Relaxed structures: Zn(0001) on YOF(0001) (rhombohedral oxyfluoride structure)

The metal film is strained to fit the substrate, and the learned potential PET-MAD placed it. DFT then relaxed the substrate's upper half and the film's two nearest planes, with the rest of the film rigid.

The substrate's slab alone (16 F, 16 O and 16 Y atoms), relaxed in r2SCAN+rVV10:
48
Lattice="3.786 6.5575 0 -7.572 0 0 0 0 32.6147" pbc="T T F"
F -1.894 3.277 5.5
F 1.892 3.277 5.5
F -0.001 6.556 5.5
F 3.785 6.556 5.5
Y -5.679 1.092 6.562
Y -1.894 1.092 6.562
Y -3.787 4.37 6.562
Y -0.001 4.37 6.562
O -3.787 2.185 7.127
O -0.001 2.185 7.127
O -1.894 5.463 7.127
O 1.892 5.463 7.127
O -5.679 1.092 8.813
O -1.893 1.092 8.813
O -3.786 4.371 8.813
O 0 4.371 8.813
Y -3.786 2.185 9.375
Y 0 2.185 9.375
Y -1.893 5.464 9.375
Y 1.893 5.464 9.375
F -3.786 0 10.426
F 0 0 10.426
F -1.893 3.279 10.426
F 1.893 3.279 10.426
F -3.786 2.186 11.783
F 0 2.186 11.783
F -1.893 5.465 11.783
F 1.893 5.465 11.783
Y -1.893 3.278 12.832
Y 1.893 3.278 12.832
Y 0 6.557 12.832
Y 3.786 6.557 12.832
O -5.679 1.092 13.394
O -1.894 1.092 13.394
O -3.786 4.371 13.394
O 0 4.371 13.394
O -1.894 3.278 15.077
O 1.892 3.278 15.077
O -0.001 6.556 15.077
O 3.785 6.556 15.077
Y -5.68 1.092 15.643
Y -1.894 1.092 15.643
Y -3.787 4.371 15.643
Y -0.001 4.371 15.643
F -3.787 2.185 16.704
F -0.001 2.185 16.704
F -1.894 5.464 16.704
F 1.892 5.464 16.704

The strained film alone (36 Zn atoms), relaxed in r2SCAN+rVV10:
36
Lattice="3.786 6.5575 0 -7.572 0 0 0 0 32.6147" pbc="T T F"
Zn -7.011 0.336 18.806
Zn -4.487 0.336 18.806
Zn -1.963 0.336 18.806
Zn -5.748 2.522 18.806
Zn -3.225 2.522 18.806
Zn -0.701 2.522 18.806
Zn -4.487 4.708 18.806
Zn -1.963 4.708 18.806
Zn 0.561 4.708 18.806
Zn -5.765 1.057 21.289
Zn -3.241 1.057 21.289
Zn -0.717 1.057 21.289
Zn -4.503 3.243 21.289
Zn -1.979 3.243 21.289
Zn 0.545 3.243 21.289
Zn -3.241 5.429 21.289
Zn -0.717 5.429 21.289
Zn 1.807 5.429 21.289
Zn -7.013 0.335 23.65
Zn -4.489 0.335 23.65
Zn -1.965 0.335 23.65
Zn -5.751 2.521 23.65
Zn -3.227 2.521 23.65
Zn -0.703 2.521 23.65
Zn -4.489 4.707 23.65
Zn -1.965 4.707 23.65
Zn 0.559 4.707 23.65
Zn -5.751 1.064 26.02
Zn -3.227 1.064 26.02
Zn -0.703 1.064 26.02
Zn -4.489 3.249 26.02
Zn -1.965 3.249 26.02
Zn 0.559 3.249 26.02
Zn -3.227 5.435 26.02
Zn -0.703 5.435 26.02
Zn 1.821 5.435 26.02
